Relaxed structures from a DFT study of these cases:
- perovskite BaTiO3 with 7 Zr for Ti in 8 formula units; one quasi-random cell, stress-free
- perovskite BaZrO3; stress-free

They can include metastable forms, forms that only their symmetry keeps from distorting, and reference structures, such as a clean host or a free molecule. Many lattices were held, and may come from another functional. Learned potentials proposed many of the starting structures, and made any amorphous part.

A crystal, started in the perovskite structure (8 Ba, 24 O, 1 Ti and 7 Zr atoms), relaxed in PBEsol with the lattice free:
40
Lattice="8.3089 -0.0044 -0.0041 -0.0044 8.3098 -0.0034 -0.0041 -0.0034 8.3092" pbc="T T T"
O 0.013 2.207 1.934
O 6.362 8.298 1.923
O 2.206 4.162 2.035
Zr 2.082 6.228 2.029
O 4.149 6.353 2.031
Zr 2.086 2.073 2.063
Zr 6.242 2.067 2.056
O 0.009 6.112 2.13
Zr 6.236 6.224 2.059
O 1.955 8.302 2.122
O 4.158 1.945 2.193
O 6.113 4.153 2.193
O 6.371 1.942 4.142
O 1.955 2.138 4.15
O 6.173 6.356 4.146
Ba 0.026 4.161 4.152
Ba 4.135 4.168 4.152
O 2.113 6.196 4.231
Ba 0.033 8.265 4.159
Ba 4.136 8.274 4.163
O 4.149 2.133 6.089
O 6.264 4.157 6.09
Zr 2.083 2.041 6.215
Zr 6.235 2.07 6.213
Ti 2.113 6.189 6.179
Zr 6.263 6.225 6.211
O 0.051 6.274 6.185
O 2.109 8.257 6.181
O 0.009 2.05 6.35
O 2.037 4.241 6.262
O 4.066 6.195 6.26
O 6.17 8.298 6.339
O 2.032 6.271 8.246
O 2.206 2.042 8.29
O 6.1 2.198 8.286
Ba 0.034 4.17 8.256
Ba 4.137 4.172 8.259
O 6.26 6.098 8.286
Ba 0.04 8.271 8.258
Ba 4.14 8.276 8.267

A crystal, started in the perovskite structure (8 Ba, 24 O, 1 Ti and 7 Zr atoms), relaxed in r2SCAN+rVV10 with the lattice free:
40
Lattice="8.3403 -0.0004 -0.0003 -0.0004 8.3402 0.0003 -0.0003 0.0003 8.3403" pbc="T T T"
Zr 2.094 6.253 2.044
O 0.015 2.102 2.056
Zr 2.096 2.084 2.073
O 4.174 2.066 2.089
Zr 6.267 2.08 2.069
O 2.108 4.179 2.084
O 6.246 4.173 2.087
O 0.014 6.239 2.094
O 4.168 6.272 2.083
Zr 6.263 6.251 2.073
O 2.075 8.333 2.093
O 6.281 8.332 2.058
O 2.076 2.104 4.168
O 6.279 2.07 4.161
Ba 0.035 4.185 4.174
Ba 4.164 4.183 4.171
O 6.242 6.269 4.168
Ba 0.036 8.31 4.176
Ba 4.162 8.312 4.174
O 2.092 6.255 4.251
Zr 2.094 2.055 6.241
O 4.168 2.105 6.229
Zr 6.263 2.084 6.24
O 6.253 4.179 6.231
Ti 2.127 6.22 6.209
O 0.059 6.264 6.244
Zr 6.292 6.253 6.241
O 2.092 8.288 6.244
O 0.014 2.094 6.259
O 2.083 4.262 6.252
O 4.084 6.254 6.252
O 6.241 8.333 6.258
O 2.107 2.095 8.322
O 6.247 2.098 8.321
Ba 0.037 4.187 8.299
Ba 4.162 4.185 8.3
O 6.252 6.242 8.322
O 2.083 6.263 8.277
Ba 0.037 8.31 8.299
Ba 4.16 8.311 8.3

A crystal, started in the perovskite structure (Ba8TiZr7O24), relaxed in LDA with the lattice free:
{"group": "R-3", "cell": {"a": 11.666, "c": 14.255}, "sites": [["Ba", "6c", 0, 0, 0.248], ["Ba", "18f", 0.0053, 0.5026, 0.7493], ["O", "18f", 0.0036, 0.264, 0.2455], ["O", "18f", 0.0044, 0.2399, 0.7464], ["O", "18f", 0.0645, 0.1668, 0.4162], ["O", "18f", 0.0753, 0.9143, 0.9196], ["Ti", "3a", 0, 0, 0], ["Zr", "3b", 0, 0, 0.5], ["Zr", "9d", 0, 0.5, 0.5], ["Zr", "9e", 0, 0.5, 0]]}
